Relaxed crystal structures

CuZr3S6 (R-3), relaxed in r2SCAN:
{"group": "R-3", "cell": {"a": 6.284, "c": 17.834}, "sites": [["Cu", "3a", 0, 0, 0], ["Zr", "6c", 0, 0, 0.1715], ["Zr", "3b", 0, 0, 0.5], ["S", "18f", 0.3249, -0.0039, 0.0822]]}

CuScZr2S6 (P-31m), relaxed in r2SCAN:
{"group": "P-31m", "cell": {"a": 6.318, "c": 5.888}, "sites": [["Cu", "1b", 0, 0, 0.5], ["Sc", "1a", 0, 0, 0], ["Zr", "2c", "1/3", "2/3", 0], ["S", "6k", 0.332, 0, 0.2498]]}

Cs2Cu2ZrS4 (P42/mcm), relaxed in r2SCAN:
{"group": "P4_2/mcm", "cell": {"a": 5.791, "c": 14.017}, "sites": [["Cs", "4i", 0.2619, 0.2619, 0], ["Cu", "4e", 0, 0.5, 0.25], ["Zr", "2b", 0, 0, 0.25], ["S", "8o", 0.2485, 0.2485, 0.3412]]}

NaCu3ZrS4 (P-43m), relaxed in r2SCAN:
{"group": "P-43m", "cell": {"a": 5.749}, "sites": [["Na", "1b", 0.5, 0.5, 0.5], ["Cu", "3d", 0.5, 0, 0], ["Zr", "1a", 0, 0, 0], ["S", "4e", 0.2381, 0.2381, 0.2381]]}

Rb2Cu2ZrS4 (P42/mcm), relaxed in r2SCAN:
{"group": "P4_2/mcm", "cell": {"a": 5.723, "c": 13.42}, "sites": [["Rb", "4i", 0.2628, 0.2628, 0], ["Cu", "4e", 0, 0.5, 0.25], ["Zr", "2b", 0, 0, 0.25], ["S", "8o", 0.2498, 0.2498, 0.3467]]}

Rb3CuZrS4 (P2/c), relaxed in r2SCAN:
{"group": "P2/n", "cell": {"a": 7.641, "b": 13.79, "c": 5.743, "beta": 108.83}, "sites": [["Rb", "2f", 0.25, 0.9273, 0.75], ["Rb", "2f", 0.25, 0.4975, 0.75], ["Rb", "2e", 0.25, 0.7105, 0.25], ["Cu", "2f", 0.25, 0.2272, 0.75], ["Zr", "2e", 0.25, 0.2252, 0.25], ["S", "4g", 0.4525, 0.3217, 0.0884], ["S", "4g", 0.0686, 0.1294, 0.9098]]}

Rb3CuZrS4 (P21), relaxed in r2SCAN:
{"group": "P2_1", "cell": {"a": 8.008, "b": 11.077, "c": 8.045, "beta": 129.05}, "sites": [["Rb", "2a", 0.1049, 0.14, 0.5442], ["Rb", "2a", 0.5061, 0.4363, 0.9031], ["Rb", "2a", 0.4145, 0.807, 0.5062], ["Cu", "2a", 0.0286, 0.2477, 0.0989], ["Zr", "2a", -0.0745, -0.002, -0.024], ["S", "2a", 0.2674, 0.0806, 0.2649], ["S", "2a", 0.6783, 0.1543, 0.9138], ["S", "2a", 1.0793, 0.4119, 0.309], ["S", "2a", 0.1145, 0.3207, 0.8811]]}

Cs3CuZrS4 (P21), relaxed in r2SCAN:
{"group": "P2_1", "cell": {"a": 8.383, "b": 11.294, "c": 8.273, "beta": 128.59}, "sites": [["Cs", "2a", 0.097, 0.14, 0.5356], ["Cs", "2a", 0.5048, 0.4366, 0.9038], ["Cs", "2a", 0.4226, 0.8226, 0.5275], ["Cu", "2a", 0.0192, 0.2535, 0.0792], ["Zr", "2a", 0.9328, 1.0038, 0.9759], ["S", "2a", 0.2535, 0.0939, 0.2403], ["S", "2a", 0.6893, 0.156, 0.9006], ["S", "2a", 0.07, 0.4105, 0.2935], ["S", "2a", 0.0964, 0.3355, 0.8673]]}

CuZrTi2S6 (R-3), relaxed in r2SCAN:
{"group": "R-3", "cell": {"a": 6.059, "c": 17.655}, "sites": [["Cu", "3a", 0, 0, 0], ["Ti", "6c", 0, 0, 0.1706], ["Zr", "3b", 0, 0, 0.5], ["S", "18f", 0.3299, 0.0103, 0.0844]]}

CuZr3S6 (Cm), relaxed in r2SCAN:
{"group": "Cm", "cell": {"a": 6.323, "b": 10.916, "c": 12.036, "beta": 89.53}, "sites": [["Cu", "2a", 0, 0, 0], ["Cu", "2a", 0.3669, 0, 0.4424], ["Zr", "2a", 0.0386, 0, 0.2524], ["Zr", "4b", 0.0383, 0.3333, 0.2472], ["Zr", "2a", 0.0218, 0, 0.7498], ["Zr", "4b", 0.0274, 0.331, 0.7581], ["S", "2a", 0.3706, 0, 0.1269], ["S", "4b", 0.8742, 0.1644, 0.1238], ["S", "2a", 0.6936, 0, 0.8803], ["S", "4b", 0.1886, 0.1631, 0.8802], ["S", "2a", 0.7063, 0, 0.3755], ["S", "4b", 0.2016, 0.1709, 0.3755], ["S", "2a", 0.3649, 0, 0.6314], ["S", "4b", 0.8583, 0.1689, 0.6335]]}

CuZr3S6 (P1), relaxed in r2SCAN:
{"group": "P1", "cell": {"a": 6.307, "b": 6.306, "c": 12.443, "alpha": 85.08, "beta": 99.66, "gamma": 120}, "sites": [["Cu", "1a", 0, 0, 0], ["Cu", "1a", 0.483, 0.6641, 0.4569], ["Zr", "1a", 0.0823, -0.0014, 0.2504], ["Zr", "1a", 0.4092, 0.6651, 0.2313], ["Zr", "1a", 0.7462, 0.3318, 0.243], ["Zr", "1a", 0.9244, 0.0074, 0.7523], ["Zr", "1a", 0.2496, 0.6681, 0.7613], ["Zr", "1a", 0.5883, 0.3296, 0.7613], ["S", "1a", 0.3673, 0.0044, 0.1196], ["S", "1a", 0.0336, 0.3218, 0.1196], ["S", "1a", 0.7164, 0.6708, 0.1198], ["S", "1a", 0.633, -0.0013, 0.8807], ["S", "1a", 0.959, 0.6734, 0.8807], ["S", "1a", 0.2901, 0.3302, 0.8808], ["S", "1a", 0.7788, -0.0057, 0.3658], ["S", "1a", 0.1238, 0.6603, 0.3657], ["S", "1a", 0.4579, 0.3393, 0.3659], ["S", "1a", 0.2193, 0.0019, 0.6382], ["S", "1a", 0.8807, 0.3403, 0.6382], ["S", "1a", 0.5425, 0.6639, 0.637]]}

Rb3CuZrS4 (C2), relaxed in r2SCAN:
{"group": "C2", "cell": {"a": 12.818, "b": 7.667, "c": 11.822, "beta": 107.34}, "sites": [["Rb", "4c", 0.6603, 0.135, 0.643], ["Rb", "4c", 0.6695, 0.9204, 0.9427], ["Rb", "4c", 0.6596, 1.0745, 0.2897], ["Cu", "4c", 0.0256, 0.0408, 0.2586], ["Zr", "2a", 0, -0.0128, 0], ["Zr", "2b", 0, 0.0935, 0.5], ["S", "4c", 0.9209, 0.8194, 0.1271], ["S", "4c", 0.1228, 0.1743, 0.143], ["S", "4c", 0.9151, 0.2494, 0.3187], ["S", "4c", 0.1327, 0.9216, 0.4393]]}

Rb3CuZrS4 (Cm), relaxed in r2SCAN:
{"group": "Cm", "cell": {"a": 8.28, "b": 12.774, "c": 6.757, "beta": 126.4}, "sites": [["Rb", "2a", 0, 0, 0], ["Rb", "4b", 0.121, 0.2518, 0.4401], ["Cu", "2a", 0.8061, 0, 0.409], ["Zr", "2a", 0.4722, 0, 0.9126], ["S", "2a", 0.1162, 0, 0.5718], ["S", "2a", 0.5026, 0, 0.2973], ["S", "4b", 0.1365, 0.3417, 0.9324]]}
